Relaxed structures: I-42d CuGaSe2(110) on Pnma YF3(010)

2 cells of CuGaSe2(110) on 3 of YF3(010), with [1-10] along [101]; the film is strained by −0.8% and −4.3% in the plane and +2.2% along its normal. The learned potential PET-MAD placed the film on the substrate, for up to three pairs of terminations. DFT then relaxed up to 6 Å on each side of the interface, with the rest of the substrate held and the rest of the film rigid, and the same atoms of each slab alone.

The interface (24 Cu, 108 F, 24 Ga, 48 Se and 36 Y atoms), relaxed in r2SCAN+rVV10:
240
Lattice="4.3396 6.3697 0 -8.6792 6.3697 0 0 0 60.48" pbc="T T F"
F -0.599 1.006 7.929
F -1.571 4.191 7.929
F 2.769 4.191 7.929
F -4.939 7.376 7.929
F -0.599 7.376 7.929
F -1.571 10.561 7.929
Y -1.828 2.375 9.198
F -3.891 3.318 9.153
F 0.448 3.318 9.153
Y -4.68 5.559 9.196
Y -0.341 5.559 9.196
F -6.954 6.501 9.153
F -2.614 6.501 9.153
F 1.725 6.501 9.153
Y -6.168 8.745 9.198
Y -1.828 8.745 9.198
F -3.891 9.688 9.153
Y -4.68 11.929 9.196
F -0.55 1.052 10.513
F -1.62 4.237 10.515
F 2.72 4.237 10.515
F -4.889 7.422 10.513
F -0.55 7.422 10.513
F -1.62 10.607 10.515
F -2.689 2.14 11.348
F -3.819 5.327 11.348
F 0.52 5.327 11.348
F -7.028 8.51 11.348
F -2.689 8.51 11.348
F -3.819 11.697 11.348
Y 0.273 0.836 12.64
F -0.369 3.051 12.649
Y -2.446 4.021 12.64
Y 1.893 4.021 12.64
F -6.138 6.234 12.65
F -1.799 6.234 12.65
F 2.541 6.234 12.65
Y -4.067 7.206 12.64
Y 0.272 7.206 12.64
F -4.709 9.421 12.649
F -0.369 9.421 12.649
Y -2.447 10.391 12.64
F -2.68 2.127 13.929
F -3.829 5.311 13.929
F 0.511 5.311 13.929
F -7.02 8.496 13.929
F -2.68 8.496 13.929
F -3.829 11.681 13.929
F -0.511 1.058 14.791
F -1.659 4.243 14.791
F 2.68 4.243 14.791
F -4.85 7.428 14.791
F -0.511 7.428 14.791
F -1.659 10.613 14.791
Y -1.898 2.351 16.069
F -3.97 3.319 16.069
F 0.369 3.319 16.069
Y -4.611 5.535 16.069
Y -0.272 5.535 16.069
F -6.879 6.504 16.069
F -2.539 6.504 16.069
F 1.801 6.504 16.069
Y -6.238 8.72 16.069
Y -1.898 8.72 16.069
F -3.97 9.689 16.069
Y -4.611 11.905 16.069
F -0.511 1.058 17.346
F -1.659 4.243 17.346
F 2.68 4.243 17.346
F -4.85 7.428 17.346
F -0.511 7.428 17.346
F -1.659 10.613 17.346
F -2.68 2.127 18.209
F -3.829 5.311 18.209
F 0.511 5.311 18.209
F -7.02 8.496 18.209
F -2.68 8.496 18.209
F -3.829 11.681 18.209
Y 0.272 0.834 19.486
F -0.369 3.051 19.486
Y -2.441 4.019 19.486
Y 1.898 4.019 19.486
F -6.14 6.235 19.486
F -1.801 6.235 19.486
F 2.539 6.235 19.486
Y -4.068 7.204 19.486
Y 0.272 7.204 19.486
F -4.709 9.42 19.486
F -0.369 9.42 19.486
Y -2.441 10.389 19.486
F -2.68 2.127 20.764
F -3.829 5.311 20.764
F 0.511 5.311 20.764
F -7.02 8.496 20.764
F -2.68 8.496 20.764
F -3.829 11.681 20.764
F -0.511 1.058 21.626
F -1.659 4.243 21.626
F 2.68 4.243 21.626
F -4.85 7.428 21.626
F -0.511 7.428 21.626
F -1.659 10.613 21.626
Y -1.896 2.364 22.883
F -3.99 3.334 22.887
F 0.377 3.326 22.926
Y -4.616 5.531 22.918
Y -0.28 5.559 22.895
F -6.884 6.473 22.919
F -2.569 6.524 22.887
F 1.811 6.507 22.874
Y -6.23 8.703 22.895
Y -1.9 8.712 22.913
F -3.959 9.693 22.907
Y -4.611 11.903 22.917
F -1.705 4.3 24.138
F -0.519 1.045 24.167
F 2.733 4.202 24.174
F -4.895 7.38 24.244
F -0.553 7.437 24.209
F -1.667 10.573 24.252
F -2.745 2.161 24.94
F 0.582 5.373 24.95
F -6.986 8.436 25.023
F -3.856 5.322 25.079
F -2.781 8.464 25.053
F -3.827 11.695 25.248
F -0.35 3.182 26.063
Y 0.177 0.992 26.334
Y 1.851 4.013 26.25
Y -2.423 4.051 26.288
F 2.599 6.181 26.287
F -1.66 6.206 26.369
Y 0.41 7.164 26.366
Y -2.453 10.23 26.361
Y -4.124 7.133 26.465
F -0.374 9.364 26.486
F -4.719 9.501 26.527
F -6.23 6.085 26.641
F -2.296 2.13 27.325
F 1.479 2.32 27.538
F 0.607 5.263 27.502
F -3.691 5.312 27.606
F -2.702 8.372 27.576
F -0.066 0.301 28.385
Se 0.633 7.543 29.547
Se -5.508 7.306 29.583
Se -3.433 10.497 29.74
Se -1.413 4.205 29.777
Ga -7.67 6.518 29.961
Cu -3.444 3.259 30.433
Ga -1.169 6.465 30.44
Cu -5.47 9.456 30.385
Cu 1.606 6.704 31.565
Se -0.393 0.944 31.772
Ga -0.37 3.341 31.784
Se 1.835 4.301 31.812
Cu -4.87 6.814 31.786
Ga -2.506 9.803 31.847
Se -4.683 4.409 31.988
Se -2.581 7.409 32.059
Se -1.354 4.212 33.848
Cu -8.05 6.64 33.833
Se 0.798 7.42 33.803
Ga -3.615 3.454 33.913
Se -5.829 7.469 33.869
Ga -5.825 9.873 33.871
Se -3.575 10.641 33.871
Cu -1.404 6.577 33.958
Se -0.316 1.089 35.881
Cu -0.411 3.459 35.892
Se -4.692 4.252 35.904
Se 1.817 4.252 35.904
Ga -4.723 6.654 35.882
Ga 1.786 6.653 35.882
Se -2.486 7.458 35.881
Cu -2.581 9.829 35.892
Cu -3.665 3.462 37.907
Se -1.436 4.251 37.899
Ga -7.978 6.653 37.921
Ga -1.468 6.653 37.921
Se -5.741 7.46 37.922
Se 0.769 7.46 37.922
Cu -5.835 9.832 37.907
Se -3.606 10.621 37.899
Se -0.352 1.067 39.945
Ga -0.384 3.469 39.924
Se -4.656 4.274 39.923
Se 1.854 4.274 39.923
Cu -4.751 6.644 39.934
Cu 1.759 6.644 39.934
Se -2.522 7.436 39.945
Ga -2.554 9.838 39.924
Cu -8.004 6.647 41.948
Cu -1.495 6.647 41.948
Se -5.776 7.436 41.941
Se 0.734 7.436 41.941
Ga -3.638 3.468 41.963
Se -1.401 4.275 41.964
Ga -5.808 9.838 41.963
Se -3.571 10.645 41.964
Se -0.316 1.089 43.965
Cu -0.411 3.459 43.976
Se -4.692 4.252 43.987
Se 1.817 4.252 43.987
Ga -4.723 6.654 43.966
Ga 1.786 6.653 43.966
Se -2.486 7.458 43.965
Cu -2.581 9.829 43.976
Cu -3.665 3.462 45.99
Se -1.436 4.251 45.983
Ga -7.978 6.653 46.005
Ga -1.468 6.653 46.005
Se -5.741 7.46 46.005
Se 0.769 7.46 46.005
Cu -5.835 9.832 45.99
Se -3.606 10.621 45.983
Ga -0.374 3.489 47.997
Se -4.634 4.246 48.007
Se 1.876 4.246 48.007
Cu -4.742 6.619 47.998
Cu 1.767 6.619 47.998
Ga -2.544 9.859 47.997
Se -0.343 1.079 48.058
Se -2.513 7.448 48.058
Ga -3.608 3.386 50.044
Se -1.418 4.344 49.984
Se -5.843 7.359 49.99
Se 0.667 7.359 49.99
Ga -5.777 9.756 50.044
Se -3.588 10.714 49.984
Cu -8.23 6.79 50.277
Cu -1.72 6.79 50.277
Cu -0.079 3.142 51.451
Ga -4.209 6.453 51.472
Ga 2.3 6.453 51.472
Cu -2.248 9.512 51.451
Se -4.55 4.182 52.091
Se 1.959 4.182 52.091
Se -0.237 1.081 52.469
Se -2.407 7.45 52.469

The strained slab of I-42d CuGaSe2(110) alone (24 Cu, 24 Ga and 48 Se atoms), relaxed in r2SCAN+rVV10:
96
Lattice="4.3396 6.3697 0 -8.6792 6.3697 0 0 0 38.4" pbc="T T F"
Se -5.669 7.45 7.671
Se 0.84 7.45 7.671
Se -1.321 4.188 8.043
Se -3.491 10.557 8.043
Cu -3.341 3.135 8.685
Ga -7.472 6.456 8.677
Ga -0.963 6.456 8.677
Cu -5.511 9.505 8.685
Cu -4.98 6.768 9.848
Cu 1.529 6.768 9.848
Ga -0.373 3.379 10.091
Ga -2.543 9.749 10.091
Se -0.44 0.975 10.157
Se -4.682 4.335 10.154
Se 1.827 4.335 10.154
Se -2.61 7.345 10.157
Ga -3.636 3.478 12.149
Se -1.383 4.242 12.136
Cu -7.998 6.613 12.139
Cu -1.488 6.613 12.139
Se -5.771 7.437 12.079
Se 0.739 7.437 12.079
Ga -5.806 9.848 12.149
Se -3.553 10.611 12.136
Se -0.322 1.078 14.138
Cu -0.417 3.448 14.149
Ga -4.73 6.642 14.139
Ga 1.78 6.642 14.139
Se -2.492 7.447 14.138
Cu -2.587 9.817 14.149
Se -4.698 4.241 14.161
Se 1.811 4.241 14.161
Cu -3.671 3.451 16.163
Se -1.442 4.24 16.156
Ga -7.984 6.642 16.178
Ga -1.474 6.642 16.178
Se -5.747 7.449 16.179
Se 0.763 7.449 16.179
Cu -5.841 9.821 16.163
Se -3.612 10.61 16.156
Se -0.358 1.056 18.202
Ga -0.39 3.457 18.181
Se -4.662 4.263 18.18
Se 1.847 4.262 18.18
Cu -4.757 6.633 18.191
Cu 1.753 6.632 18.191
Se -2.528 7.425 18.202
Ga -2.56 9.827 18.181
Ga -3.644 3.457 20.22
Se -1.407 4.264 20.221
Cu -8.011 6.636 20.205
Cu -1.501 6.636 20.205
Se -5.782 7.425 20.198
Se 0.728 7.425 20.198
Ga -5.814 9.827 20.22
Se -3.577 10.634 20.221
Se -0.322 1.078 22.222
Cu -0.417 3.448 22.233
Se -4.698 4.241 22.244
Se 1.811 4.241 22.244
Ga -4.73 6.642 22.223
Ga 1.78 6.642 22.223
Se -2.492 7.447 22.222
Cu -2.587 9.817 22.233
Cu -3.671 3.451 24.247
Se -1.442 4.24 24.24
Cu -5.841 9.821 24.247
Se -3.612 10.61 24.24
Ga -7.984 6.642 24.262
Ga -1.474 6.642 24.262
Se -5.747 7.449 24.262
Se 0.763 7.449 24.262
Se -0.349 1.068 26.314
Ga -0.381 3.478 26.254
Se -4.64 4.235 26.264
Se 1.869 4.235 26.264
Cu -4.748 6.608 26.255
Cu 1.761 6.608 26.255
Se -2.519 7.437 26.314
Ga -2.55 9.848 26.254
Se -1.424 4.333 28.241
Se -5.849 7.348 28.247
Se 0.66 7.348 28.247
Se -3.594 10.703 28.241
Ga -3.614 3.375 28.301
Ga -5.784 9.744 28.301
Cu -8.236 6.779 28.534
Cu -1.727 6.779 28.534
Cu -0.085 3.131 29.708
Ga -4.215 6.442 29.729
Ga 2.294 6.442 29.729
Cu -2.255 9.5 29.708
Se -4.556 4.171 30.348
Se 1.953 4.171 30.348
Se -0.244 1.07 30.727
Se -2.413 7.439 30.727
